Relaxed point defects in La2ZnNiO6 (P21/c)

Each is one defect in a periodic cell, named by the atoms that it adds and removes. Nearby atoms may have rearranged, and its site needn't be the most stable one. Unless it was free, the lattice is the bulk crystal's, which may come from another functional.

One interstitial Zn atom (La16Ni8O48Zn9, charge +2), loosely relaxed in r2SCAN:
81
Lattice="0 -10.8572 0 5.485 -5.4286 -7.6667 5.5494 -5.4286 7.6981" pbc="T T T"
La 5.46 -8.142 -5.773
La 5.454 -13.639 -5.721
O 5.188 -10.781 -5.655
O 5.142 -5.387 -5.697
O 6.962 -15.006 -4.176
O 6.794 -6.789 -4.219
O 6.742 -12.208 -4.053
O 6.769 -9.505 -3.98
Ni 5.561 -16.278 -3.883
Zn 8.243 -18.973 -3.784
Zn 2.791 -13.58 -3.775
Ni 5.457 -10.836 -3.808
Zn 2.717 -8.181 -3.785
O 4.108 -12.099 -3.624
O 4.165 -9.517 -3.564
O 4.144 -6.673 -3.632
O 4.334 -14.887 -3.546
O 6.042 -16.418 -2.116
La 5.524 -13.401 -1.974
O 5.81 -10.878 -1.973
La 5.5 -8.133 -1.975
La 8.425 -16.193 -1.932
La 2.752 -10.831 -1.893
La 2.715 -5.313 -1.948
O 7.953 -13.643 -1.825
La 8.273 -10.801 -1.822
O 2.266 -8.342 -1.821
O 7.908 -8.104 -1.781
O 2.401 -2.68 -1.838
O 3.898 -6.84 -0.624
Zn 5.729 -15.972 -0.337
O 4.157 -14.838 -0.342
O 4.109 -9.424 -0.265
O 9.627 -20.186 -0.172
O 9.719 -14.781 -0.211
O 4.033 -12.219 -0.223
O 9.531 -12.176 -0.187
O 9.39 -17.566 -0.096
Ni 2.77 -13.578 -0.002
Ni 8.299 -13.579 0.029
Zn 5.503 -10.88 0.003
Zn 0.02 -10.815 0.014
Ni 2.716 -8.17 -0.04
Zn 11.002 -16.307 0.056
Ni 8.198 -8.142 0.068
O 6.889 -12.368 0.228
O 1.472 -4.065 0.209
O 7.059 -9.623 0.266
O 1.336 -6.907 0.304
O 1.406 -1.456 0.259
O 7.131 -14.96 0.378
O 1.508 -9.498 0.412
O 6.633 -6.939 0.388
Zn 4.689 -6.657 1.021
O 3.36 -7.91 1.775
O 8.499 -19.058 1.928
O 3.096 -13.623 1.856
O 8.608 -13.535 1.891
La 8.331 -11.05 1.938
La 2.775 -10.96 1.897
La 8.249 -16.373 2.007
La 5.55 -13.625 1.956
O 5.283 -10.982 2.031
La 2.464 -5.295 2.039
O 5.024 -5.209 2.106
La 5.859 -8.645 2.182
O 6.87 -15.066 3.606
O 6.736 -6.831 3.628
O 6.778 -12.33 3.68
O 7.063 -9.789 3.76
Zn 2.836 -8.11 3.783
Ni 5.564 -10.954 3.912
Ni 5.472 -5.423 3.916
O 4.152 -12.13 4.089
O 4.37 -9.493 4.08
O 4.2 -14.923 4.229
O 4.121 -6.665 4.237
O 5.875 -16.293 5.75
O 5.804 -10.962 5.747
La 5.462 -13.538 5.806
La 5.51 -8.024 5.835

One interstitial Ni atom (La16Ni9O48Zn8, charge +4), loosely relaxed in r2SCAN:
81
Lattice="0 -10.8572 0 5.485 -5.4286 -7.6667 5.5494 -5.4286 7.6981" pbc="T T T"
Zn 5.509 -16.25 -7.614
Zn 5.502 -10.88 -7.629
La 4.74 -13.546 -5.794
La 5.47 -8.192 -5.765
O 5.035 -10.855 -5.72
O 5.024 -5.343 -5.72
O 6.991 -14.925 -4.303
O 6.909 -12.339 -4.318
O 6.765 -6.754 -4.154
O 6.856 -9.634 -4.115
Ni 5.501 -16.228 -3.934
Ni 5.495 -10.909 -3.927
Zn 2.757 -8.138 -3.799
Zn 8.232 -8.15 -3.847
O 4.222 -14.861 -3.667
O 4.11 -12.174 -3.715
Zn 2.647 -2.718 -3.699
O 4.257 -9.544 -3.597
O 4.167 -6.657 -3.62
O 5.909 -16.165 -2.099
O 5.883 -11.054 -2.099
La 2.795 -10.868 -1.98
La 5.549 -8.072 -1.987
La 2.765 -5.355 -1.978
La 8.335 -16.256 -1.853
La 5.478 -13.556 -1.892
La 8.295 -10.818 -1.855
O 8.002 -8.117 -1.888
O 7.887 -13.569 -1.794
O 2.344 -8.17 -1.832
O 2.422 -2.703 -1.776
O 4.162 -9.425 -0.449
O 4.056 -6.765 -0.434
O 9.596 -20.23 -0.162
O 4.108 -14.866 -0.219
O 9.621 -14.837 -0.222
O 4.032 -12.214 -0.201
O 9.534 -12.218 -0.191
O 9.481 -17.659 -0.101
Zn 5.506 -10.866 -0.074
Ni 2.906 -8.145 -0.095
Ni 8.16 -8.144 -0.065
Zn 5.505 -5.424 -0.071
Ni 8.255 -13.573 0.019
Ni 2.756 -2.723 0.034
O 6.953 -9.535 0.092
O 6.82 -6.882 0.108
O 6.961 -14.919 0.237
O 6.88 -12.314 0.264
O 1.476 -4.086 0.273
O 1.39 -1.443 0.292
O 1.602 -9.419 0.534
O 1.505 -6.976 0.551
O 3.375 -8.121 1.769
O 8.154 -8.147 1.845
La 8.129 -16.192 1.919
O 3.126 -13.609 1.867
La 5.579 -13.615 1.934
O 8.565 -13.593 1.887
La 2.89 -11.074 1.938
La 8.146 -11.006 1.911
La 2.879 -5.322 1.939
O 5.302 -10.786 2.027
Ni 1.604 -8.215 1.979
La 5.714 -8.191 1.989
O 5.303 -5.46 2.025
O 6.799 -12.249 3.621
O 6.887 -14.986 3.651
O 6.945 -9.648 3.715
O 6.837 -6.746 3.723
Ni 5.552 -16.27 3.906
Ni 5.56 -10.876 3.903
O 4.161 -12.114 4.049
Zn 2.971 -8.14 4.038
O 4.237 -14.945 4.054
O 4.335 -9.509 4.213
O 4.216 -6.665 4.194
La 5.453 -13.558 5.695
O 5.901 -16.193 5.793
O 5.894 -11.017 5.789
La 5.539 -8.071 5.88

One interstitial Ni atom (La16Ni9O48Zn8, charge +3, atomic moments summing to 1 μB), loosely relaxed in r2SCAN:
81
Lattice="0 -10.8572 0 5.485 -5.4286 -7.6667 5.5494 -5.4286 7.6981" pbc="T T T"
Zn 5.515 -16.243 -7.608
Zn 5.505 -10.886 -7.626
La 4.743 -13.528 -5.788
La 5.47 -8.204 -5.762
O 5.026 -10.845 -5.714
O 5.023 -5.342 -5.716
O 6.983 -14.952 -4.287
O 6.878 -12.344 -4.306
O 6.76 -6.766 -4.159
O 6.863 -9.643 -4.121
Ni 5.504 -16.229 -3.929
Ni 5.493 -10.91 -3.92
Zn 8.233 -8.157 -3.85
Zn 2.76 -8.137 -3.794
O 4.224 -14.86 -3.654
O 4.099 -12.163 -3.698
O 4.26 -9.536 -3.587
O 4.159 -6.655 -3.616
O 5.914 -16.174 -2.095
O 5.886 -11.053 -2.094
La 2.794 -10.846 -1.966
La 5.541 -8.062 -1.983
La 2.764 -5.357 -1.976
La 8.335 -16.251 -1.858
La 5.485 -13.554 -1.901
La 8.294 -10.813 -1.858
O 7.997 -8.119 -1.89
O 7.895 -13.568 -1.805
O 2.337 -8.18 -1.827
O 2.414 -2.705 -1.778
O 4.179 -9.415 -0.449
O 4.047 -6.751 -0.449
O 9.606 -20.226 -0.172
O 4.115 -14.855 -0.228
O 9.629 -14.83 -0.227
O 4.023 -12.208 -0.207
O 9.529 -12.213 -0.192
O 9.476 -17.646 -0.114
Zn 5.505 -10.864 -0.072
Ni 2.907 -8.14 -0.078
Ni 8.163 -8.144 -0.063
Zn 5.502 -5.425 -0.07
Ni 8.257 -13.572 0.015
Ni 2.756 -2.725 0.032
O 6.971 -9.547 0.093
O 6.818 -6.886 0.104
O 6.966 -14.923 0.232
O 6.877 -12.319 0.265
O 1.483 -4.096 0.275
O 1.379 -1.455 0.294
O 1.63 -9.437 0.519
O 1.492 -6.985 0.535
O 3.428 -8.082 1.762
La 8.122 -16.203 1.918
O 3.133 -13.611 1.864
La 5.575 -13.619 1.934
O 8.564 -13.594 1.884
La 2.886 -11.067 1.936
La 8.155 -10.999 1.913
O 8.146 -8.141 1.853
La 2.876 -5.359 1.936
O 5.299 -10.8 2.024
Ni 1.593 -8.237 1.983
La 5.713 -8.202 1.98
O 5.303 -5.445 2.025
O 6.888 -14.986 3.648
O 6.796 -12.252 3.618
O 6.95 -9.657 3.718
O 6.836 -6.741 3.73
Ni 5.551 -16.267 3.908
Ni 5.558 -10.878 3.902
Zn 2.966 -8.136 4.008
Zn 8.195 -8.145 3.991
O 4.241 -14.939 4.063
O 4.159 -12.116 4.052
O 4.332 -9.509 4.215
O 4.212 -6.66 4.202
La 5.463 -13.554 5.711
O 5.898 -16.195 5.79
O 5.888 -11.011 5.781
La 5.535 -8.062 5.877

O in place of one La atom (La15Ni8O49Zn8, charge +1), loosely relaxed in r2SCAN:
80
Lattice="0 -10.8572 0 5.485 -5.4286 -7.6667 5.5494 -5.4286 7.6981" pbc="T T T"
Zn 5.484 -5.432 -7.607
La 5.523 -8.208 -5.768
La 5.469 -13.624 -5.729
O 5.224 -10.859 -5.687
O 5.063 -5.601 -5.548
O 6.955 -15.117 -4.168
O 6.754 -12.262 -4.064
O 6.948 -9.645 -4.077
O 6.607 -6.904 -3.902
Ni 5.525 -10.852 -3.833
Ni 5.512 -16.227 -3.713
O 4.448 -14.717 -3.711
Zn 2.755 -2.857 -3.734
O 4.104 -12.046 -3.613
O 4.313 -9.398 -3.61
O 4.013 -6.515 -3.077
O 5.893 -10.853 -1.983
La 8.379 -16.174 -1.864
O 6.005 -16.044 -1.943
La 5.48 -13.503 -1.886
La 2.733 -10.848 -1.936
La 8.388 -10.849 -1.896
O 2.237 -8.477 -1.858
La 5.685 -8.25 -1.907
O 3.367 -5.993 -1.897
O 7.97 -13.604 -1.791
O 8.093 -8.221 -1.823
O 2.459 -2.559 -1.825
O 3.868 -6.687 -0.735
O 9.542 -12.182 -0.214
O 3.998 -12.149 -0.224
O 4.205 -9.303 -0.246
O 9.73 -20.208 -0.142
O 9.482 -17.582 -0.121
O 9.72 -14.777 -0.143
O 4.275 -14.69 -0.052
Ni 2.69 -8.173 -0.092
Zn 0.105 -5.431 -0.054
Zn 5.531 -16.243 -0.043
Ni 2.776 -13.58 -0.007
Zn 5.521 -10.86 0
Ni 8.283 -8.161 0.044
Ni 8.304 -13.562 0.076
O 7.076 -9.575 0.218
O 1.258 -7.021 0.173
O 6.8 -6.97 0.194
O 1.362 -1.463 0.213
O 7.106 -14.972 0.349
O 6.875 -12.359 0.29
O 1.485 -4.038 0.296
O 1.563 -9.579 0.39
O 3.156 -7.895 1.726
O 8.524 -18.988 1.912
La 5.536 -13.681 1.939
O 3.042 -13.494 1.865
La 2.798 -10.982 1.936
La 2.715 -5.457 1.866
O 5.159 -5.539 1.937
La 8.311 -16.402 1.961
O 8.641 -13.451 1.97
La 8.184 -10.925 1.98
O 5.226 -10.837 1.974
La 5.568 -8.195 1.967
O 6.922 -15.107 3.53
O 6.722 -12.275 3.592
O 6.845 -9.59 3.569
O 6.81 -6.841 3.653
Ni 5.52 -10.86 3.839
Zn 2.772 -8.137 3.79
Ni 5.539 -5.472 3.831
Zn 2.771 -2.724 3.843
O 4.292 -14.934 4.023
Zn 8.224 -13.577 3.952
O 4.086 -12.097 4.02
O 4.261 -9.458 4.01
O 4.171 -6.722 4.122
O 5.822 -16.308 5.691
O 5.556 -10.872 5.681
La 5.464 -13.464 5.768
La 5.571 -8.141 5.769

O in place of one La atom (La15Ni8O49Zn8, charge -1), loosely relaxed in r2SCAN:
80
Lattice="0 -10.8572 0 5.485 -5.4286 -7.6667 5.5494 -5.4286 7.6981" pbc="T T T"
Zn 5.484 -5.431 -7.608
La 5.517 -8.214 -5.772
La 5.467 -13.642 -5.726
O 5.19 -10.856 -5.683
O 5.034 -5.585 -5.559
O 6.967 -15.132 -4.192
O 6.747 -12.267 -4.098
O 6.941 -9.653 -4.089
O 6.595 -6.918 -3.923
Ni 5.526 -10.858 -3.838
Ni 5.521 -16.229 -3.733
O 4.466 -14.715 -3.695
Zn 2.762 -2.861 -3.728
O 4.094 -12.045 -3.603
O 4.313 -9.397 -3.598
O 4.012 -6.512 -3.09
O 6.018 -16.058 -1.957
O 5.914 -10.854 -1.992
La 8.389 -16.161 -1.87
La 5.448 -13.525 -1.873
La 2.726 -10.855 -1.928
La 8.396 -10.849 -1.893
O 2.234 -8.473 -1.852
La 5.682 -8.242 -1.914
O 3.367 -5.985 -1.906
O 7.937 -13.601 -1.797
O 8.069 -8.219 -1.824
O 2.45 -2.555 -1.811
O 3.872 -6.686 -0.741
O 4.21 -9.292 -0.251
O 9.743 -20.198 -0.168
O 9.717 -14.775 -0.159
O 9.528 -12.181 -0.223
O 3.986 -12.124 -0.221
O 9.472 -17.578 -0.138
Zn 5.524 -16.246 -0.051
O 4.274 -14.686 -0.052
Ni 2.692 -8.165 -0.091
Ni 2.775 -13.548 0.021
Zn 5.524 -10.858 -0.008
Ni 8.285 -8.16 0.039
Zn 0.102 -5.421 -0.05
Ni 8.298 -13.563 0.069
O 7.077 -9.58 0.228
O 1.258 -7.01 0.199
O 6.794 -6.978 0.205
O 6.875 -12.362 0.299
O 1.485 -4.026 0.317
O 1.355 -1.454 0.26
O 7.107 -14.984 0.354
O 1.573 -9.576 0.4
O 3.181 -7.894 1.722
La 2.711 -5.451 1.846
O 8.544 -19.002 1.899
La 5.538 -13.698 1.936
O 3.074 -13.5 1.876
La 2.817 -10.994 1.93
O 5.155 -5.533 1.949
La 8.3 -16.421 1.957
O 8.647 -13.474 1.961
O 5.232 -10.853 1.969
La 8.156 -10.932 1.99
La 5.582 -8.208 1.976
O 6.924 -15.112 3.526
O 6.707 -12.289 3.603
O 6.846 -9.592 3.57
O 6.812 -6.841 3.648
Ni 5.498 -10.86 3.834
Zn 2.768 -8.131 3.785
Ni 5.538 -5.474 3.841
Zn 2.77 -2.727 3.844
O 4.3 -14.928 4.05
Zn 8.222 -13.578 3.951
O 4.073 -12.078 4.031
O 4.26 -9.449 4
O 4.177 -6.724 4.139
O 5.845 -16.32 5.699
O 5.591 -10.843 5.686
La 5.473 -13.413 5.763
La 5.616 -8.169 5.768

O in place of one La atom (La15Ni8O49Zn8, charge -3), loosely relaxed in r2SCAN:
80
Lattice="0 -10.8572 0 5.485 -5.4286 -7.6667 5.5494 -5.4286 7.6981" pbc="T T T"
La 5.499 -13.645 -5.695
O 5.126 -10.826 -5.668
La 5.519 -8.176 -5.676
O 5.187 -5.418 -5.704
O 6.917 -15.045 -4.065
O 6.797 -12.218 -4.144
O 6.916 -9.626 -4.105
O 6.813 -6.777 -4.081
Ni 5.52 -16.289 -3.851
Zn 8.278 -13.543 -3.787
Ni 5.529 -10.872 -3.835
Zn 2.721 -8.043 -3.783
Zn 2.722 -2.846 -3.766
O 4.341 -14.849 -3.725
O 4.243 -6.787 -3.745
O 4.149 -12.138 -3.592
O 4.255 -9.515 -3.573
O 5.871 -16.298 -2
O 5.882 -10.923 -1.985
La 8.263 -16.214 -1.886
La 5.385 -13.612 -1.908
La 2.819 -10.845 -1.922
La 8.29 -10.751 -1.905
La 5.352 -7.992 -1.913
O 1.634 -5.938 -1.891
O 7.841 -13.571 -1.824
O 2.519 -8.389 -1.815
O 7.831 -8.152 -1.826
O 2.422 -2.565 -1.823
O 9.695 -20.195 -0.295
O 9.58 -17.582 -0.317
O 9.676 -14.818 -0.306
O 9.528 -12.182 -0.267
O 4.019 -12.198 -0.233
O 4.169 -9.439 -0.227
O 4.217 -14.728 -0.089
O 4.126 -6.895 -0.06
Ni 8.298 -18.968 -0.001
Ni 8.276 -13.569 0.005
Zn 5.564 -10.866 0.005
Zn 0.078 -5.414 0.028
Zn 5.436 -5.418 -0.039
Ni 2.749 -2.706 0.022
Ni 2.789 -8.197 0.054
O 7.03 -14.958 0.268
O 6.916 -12.317 0.335
O 1.512 -9.545 0.277
O 7.072 -9.514 0.3
O 6.926 -6.843 0.267
O 1.363 -1.452 0.278
O 1.364 -6.983 0.411
O 1.43 -4.003 0.378
O 8.646 -18.913 1.846
La 2.743 -5.482 1.794
La 5.52 -13.65 1.906
O 8.655 -13.597 1.853
O 3.094 -13.518 1.886
La 2.733 -10.914 1.906
O 3.138 -8.222 1.899
La 5.56 -8.159 1.872
La 8.264 -16.334 1.958
La 8.279 -10.922 2.021
O 5.095 -10.837 1.953
O 5.192 -5.402 2.03
O 6.723 -12.244 3.441
O 6.85 -9.553 3.396
O 6.945 -15.024 3.606
O 6.808 -6.794 3.601
Ni 5.523 -10.821 3.775
Ni 5.553 -16.264 3.875
Zn 2.809 -13.559 3.886
O 4.337 -14.857 4.168
O 4.165 -12.063 4.181
O 4.302 -9.45 4.179
O 4.17 -6.647 4.157
O 5.953 -10.713 5.604
O 5.935 -16.299 5.71
La 5.697 -13.406 5.784
La 5.593 -8.048 5.798
Zn 5.538 -16.259 7.676

O in place of one La atom (La15Ni8O49Zn8, charge -2, atomic moments summing to 0.8 μB), loosely relaxed in r2SCAN:
80
Lattice="0 -10.8572 0 5.485 -5.4286 -7.6667 5.5494 -5.4286 7.6981" pbc="T T T"
La 5.506 -13.589 -5.687
O 5.114 -10.832 -5.658
La 5.52 -8.147 -5.668
O 5.211 -5.418 -5.703
O 6.88 -17.579 -4.072
O 6.887 -14.998 -4.069
O 6.828 -12.162 -4.127
O 6.85 -9.574 -4.095
Ni 5.527 -16.283 -3.849
Ni 5.507 -10.86 -3.827
Zn 2.727 -8.038 -3.785
Zn 2.719 -2.826 -3.779
O 4.313 -14.87 -3.746
O 4.302 -6.825 -3.749
O 4.162 -12.16 -3.589
O 4.187 -9.539 -3.556
O 5.86 -16.293 -2.002
O 5.844 -10.9 -1.976
O 2.026 -5.468 -2.02
La 8.248 -16.265 -1.889
La 5.371 -13.639 -1.913
La 2.807 -10.855 -1.924
La 8.233 -10.842 -1.918
La 5.371 -8.027 -1.911
O 7.836 -13.555 -1.825
O 2.423 -8.292 -1.821
O 7.844 -8.158 -1.825
O 2.425 -2.568 -1.821
O 9.598 -20.296 -0.269
O 9.621 -17.654 -0.324
O 9.656 -14.88 -0.33
O 9.56 -12.237 -0.267
O 4.038 -12.212 -0.228
O 4.091 -9.469 -0.241
O 4.193 -14.744 -0.075
O 4.147 -6.922 -0.073
Ni 8.275 -18.983 0.003
Ni 2.748 -13.558 0.028
Ni 8.276 -13.586 0.002
Zn 5.534 -10.862 0.023
Zn 11.014 -10.859 0.024
Ni 2.758 -8.17 0.033
Zn 0.046 -5.423 0.047
Zn 5.426 -5.423 -0.045
O 6.957 -17.668 0.262
O 6.995 -14.935 0.266
O 6.955 -12.286 0.329
O 1.435 -9.482 0.256
O 6.989 -9.467 0.311
O 1.37 -6.915 0.336
O 1.388 -1.422 0.273
O 1.401 -3.98 0.361
O 8.64 -18.93 1.847
O 8.658 -13.634 1.848
La 2.739 -5.442 1.789
La 5.526 -13.62 1.903
O 3.092 -13.519 1.895
La 2.697 -10.877 1.884
O 3.105 -8.209 1.894
La 5.535 -8.113 1.882
La 8.249 -16.3 1.969
O 5.072 -10.859 2.008
La 8.31 -10.873 1.999
O 5.19 -5.428 2.025
O 6.806 -12.209 3.412
O 6.827 -9.529 3.387
O 6.873 -14.985 3.614
O 6.841 -6.763 3.607
Ni 5.588 -10.854 3.792
Ni 5.537 -16.286 3.867
Zn 2.81 -13.557 3.886
Zn 2.801 -8.145 3.882
O 4.239 -14.957 4.154
O 4.316 -9.532 4.249
O 4.213 -6.728 4.153
O 4.297 -12.147 4.269
O 6.252 -10.842 5.612
O 5.907 -16.289 5.712
La 5.571 -13.641 5.813
La 5.582 -8.059 5.81

O in place of one Zn atom (La16Ni8O49Zn7, charge +2), loosely relaxed in r2SCAN:
80
Lattice="0 -10.8572 0 5.485 -5.4286 -7.6667 5.5494 -5.4286 7.6981" pbc="T T T"
O 5.743 -16.155 -6.939
La 5.472 -8.248 -5.815
La 5.39 -13.425 -5.685
O 5.127 -10.814 -5.68
O 5.062 -5.109 -5.691
O 6.735 -6.823 -4.248
O 6.758 -12.231 -4.093
O 6.857 -9.585 -4.114
O 7.004 -15.108 -4.038
Ni 5.567 -16.288 -3.819
Ni 5.504 -10.842 -3.824
Zn 2.744 -8.14 -3.816
Zn 2.758 -2.737 -3.815
O 4.117 -6.647 -3.675
O 4.352 -14.878 -3.555
O 4.125 -12.108 -3.579
O 4.229 -9.489 -3.567
O 5.909 -16.441 -2.03
O 5.898 -10.856 -1.996
La 2.756 -5.364 -1.994
La 8.353 -16.191 -1.89
La 5.539 -13.49 -1.902
La 2.693 -10.869 -1.939
La 5.513 -8.164 -1.946
O 7.984 -13.547 -1.846
La 8.382 -10.806 -1.85
O 2.342 -8.246 -1.802
O 7.938 -8.107 -1.845
O 2.422 -2.76 -1.846
O 4.182 -14.908 -0.34
O 4.018 -9.459 -0.258
O 4.007 -6.802 -0.324
O 9.54 -20.203 -0.229
O 9.527 -17.63 -0.173
O 9.688 -14.8 -0.238
O 4.068 -12.249 -0.248
O 9.5 -12.228 -0.106
Ni 8.27 -13.569 -0.001
Zn 5.488 -10.841 -0.026
Ni 2.799 -8.097 -0.007
Ni 8.224 -8.116 0.015
Zn 0.026 -5.431 -0.027
Zn 5.523 -5.44 -0.016
Ni 2.813 -2.771 0.008
O 1.495 -1.556 0.123
O 7.007 -14.964 0.202
O 6.883 -12.327 0.236
O 6.932 -9.457 0.236
O 1.369 -6.941 0.29
O 6.84 -6.847 0.278
O 1.542 -4.124 0.269
O 1.185 -9.666 0.514
O 3.173 -13.615 1.834
O 3.147 -8.154 1.82
O 8.516 -18.944 1.883
La 8.215 -16.308 1.924
La 5.589 -13.674 1.94
O 8.563 -13.621 1.861
La 2.875 -10.966 1.942
La 8.161 -10.943 1.855
O 5.26 -10.816 1.993
La 5.588 -8.181 1.995
La 2.762 -5.47 1.955
O 5.185 -5.418 1.975
O 6.916 -15.043 3.625
O 6.785 -12.256 3.573
O 6.989 -9.662 3.621
O 6.799 -6.789 3.668
Zn 2.796 -8.143 3.815
Zn 2.757 -2.711 3.822
Ni 5.53 -16.28 3.852
Ni 5.562 -10.861 3.855
O 4.259 -14.906 4.082
O 4.119 -12.066 4.051
O 4.352 -9.445 4.108
O 4.143 -6.662 4.085
O 5.789 -16.261 5.668
O 5.875 -10.953 5.696
La 5.46 -13.572 5.792
La 5.512 -7.95 5.843

O in place of one Zn atom (La16Ni8O49Zn7, charge -2), loosely relaxed in r2SCAN:
80
Lattice="0 -10.8572 0 5.485 -5.4286 -7.6667 5.5494 -5.4286 7.6981" pbc="T T T"
Zn 5.483 -10.907 -7.647
La 5.464 -13.834 -5.836
La 5.477 -8.146 -5.847
O 5.078 -10.799 -5.668
O 5.182 -5.476 -5.602
O 6.962 -15.127 -4.097
O 6.645 -12.329 -4.149
O 6.864 -9.659 -4.131
O 6.699 -6.905 -4.068
Ni 5.464 -10.874 -3.827
Zn 2.727 -8.17 -3.798
Zn 8.224 -8.225 -3.796
Ni 5.506 -5.448 -3.806
O 4.301 -14.874 -3.582
O 4.02 -12.04 -3.501
O 4.247 -9.471 -3.513
O 4.068 -6.639 -3.55
O 5.93 -16.304 -1.97
O 5.924 -10.919 -1.993
La 5.483 -8.055 -1.953
La 2.724 -5.305 -1.954
La 8.312 -16.209 -1.863
La 5.49 -13.471 -1.949
O 2.353 -2.697 -1.853
O 7.93 -13.596 -1.828
La 2.597 -10.819 -1.824
La 8.368 -10.833 -1.812
O 2.379 -8.251 -1.809
O 7.886 -8.143 -1.81
O 4.166 -14.783 -0.352
O 3.954 -6.64 -0.394
O 3.997 -12.168 -0.257
O 9.512 -17.664 -0.221
O 9.657 -14.842 -0.223
O 9.457 -9.43 -0.197
O 4.321 -9.233 -0.229
O 9.497 -12.262 -0.148
O 0.679 -9.63 -0.132
Ni 8.257 -13.603 0.032
Zn 5.502 -10.853 -0.004
Ni 8.208 -8.151 0.036
Ni 2.884 -8.067 0.009
Zn 5.498 -5.425 -0.005
Ni 2.763 -2.723 -0.014
O 1.503 -4.108 0.227
O 1.43 -1.491 0.245
O 7.021 -14.982 0.299
O 6.877 -12.351 0.272
O 6.994 -9.542 0.315
O 1.361 -6.958 0.29
O 6.853 -6.882 0.344
O 1.96 -9.575 0.428
O 3.133 -13.618 1.841
O 3.252 -7.945 1.836
O 8.598 -19.006 1.889
La 5.577 -13.679 1.935
O 8.599 -13.592 1.89
La 8.343 -10.96 1.876
La 2.702 -5.506 1.931
La 8.249 -16.369 1.962
La 2.766 -11.136 2.036
O 5.164 -10.886 2.015
La 5.591 -8.269 1.957
O 5.104 -5.361 1.955
O 6.901 -15.09 3.607
O 6.737 -12.31 3.603
O 6.974 -9.704 3.6
O 6.733 -6.842 3.567
Zn 2.755 -8.167 3.8
Ni 5.48 -5.463 3.806
Ni 5.531 -10.892 3.863
Zn 8.284 -8.142 3.868
O 4.265 -14.909 4.118
O 4.076 -12.093 4.102
O 4.327 -9.462 4.134
O 4.069 -6.666 4.093
O 5.758 -16.393 5.589
O 5.866 -10.956 5.712
La 5.466 -13.559 5.794
La 5.465 -7.985 5.843

O in place of one Zn atom (La16Ni8O49Zn7, charge -4), loosely relaxed in r2SCAN:
80
Lattice="0 -10.8572 0 5.485 -5.4286 -7.6667 5.5494 -5.4286 7.6981" pbc="T T T"
La 5.533 -13.88 -5.856
La 5.517 -8.184 -5.791
O 5.098 -10.741 -5.672
O 5.19 -5.476 -5.582
O 6.638 -12.331 -4.175
O 6.982 -15.113 -4.122
O 6.934 -9.671 -4.109
O 6.721 -6.89 -4.102
Ni 5.531 -16.301 -3.78
Ni 5.492 -10.855 -3.83
Zn 2.743 -8.144 -3.834
Zn 2.743 -2.716 -3.834
O 4.323 -14.865 -3.551
O 4.031 -12.015 -3.525
O 4.306 -9.425 -3.497
O 4.091 -6.635 -3.512
O 5.942 -10.916 -1.995
O 6.003 -16.334 -1.922
La 8.335 -16.157 -1.882
La 5.482 -13.451 -1.94
O 2.364 -8.198 -1.857
La 5.485 -7.997 -1.886
La 2.783 -5.293 -1.92
O 2.37 -2.705 -1.864
O 7.873 -13.627 -1.817
La 2.686 -10.75 -1.841
La 8.363 -10.711 -1.835
O 7.89 -8.132 -1.809
O 4.264 -14.76 -0.371
O 3.953 -6.651 -0.361
O 3.967 -12.131 -0.263
O 4.231 -9.315 -0.27
O 9.614 -20.151 -0.207
O 9.457 -17.557 -0.214
O 9.738 -14.74 -0.249
O 9.371 -12.179 -0.202
Ni 2.795 -13.599 -0.01
Ni 8.241 -13.595 0.031
O 0.001 -10.855 0.003
Zn 5.518 -10.859 0.015
Ni 2.796 -8.123 -0.002
Ni 8.241 -8.118 0.04
Zn 0.001 -5.43 -0.001
Zn 5.518 -5.429 0.015
O 1.666 -9.538 0.232
O 1.579 -4.161 0.246
O 1.42 -1.567 0.237
O 6.807 -12.402 0.301
O 7.069 -9.587 0.292
O 1.298 -6.979 0.279
O 7.085 -15.065 0.391
O 6.773 -6.955 0.403
O 3.145 -13.585 1.84
O 3.163 -8.093 1.846
O 8.666 -19.012 1.894
La 8.252 -16.421 1.949
La 5.552 -13.72 1.918
O 8.673 -13.518 1.887
La 2.675 -11.01 1.862
La 8.349 -10.967 1.873
La 2.704 -5.563 1.91
O 5.095 -10.804 2.025
La 5.553 -8.269 1.971
O 5.034 -5.384 1.953
O 6.946 -15.083 3.543
O 6.731 -12.292 3.527
O 7.004 -9.703 3.554
O 6.715 -6.852 3.581
Zn 2.775 -8.144 3.849
Ni 5.505 -5.417 3.81
Zn 2.776 -2.716 3.849
Ni 5.544 -10.863 3.859
O 4.315 -14.828 4.133
O 4.104 -12.048 4.14
O 4.397 -9.388 4.204
O 4.054 -6.606 4.151
O 5.845 -16.244 5.612
O 5.939 -10.976 5.701
La 5.519 -13.533 5.821
La 5.502 -7.839 5.885
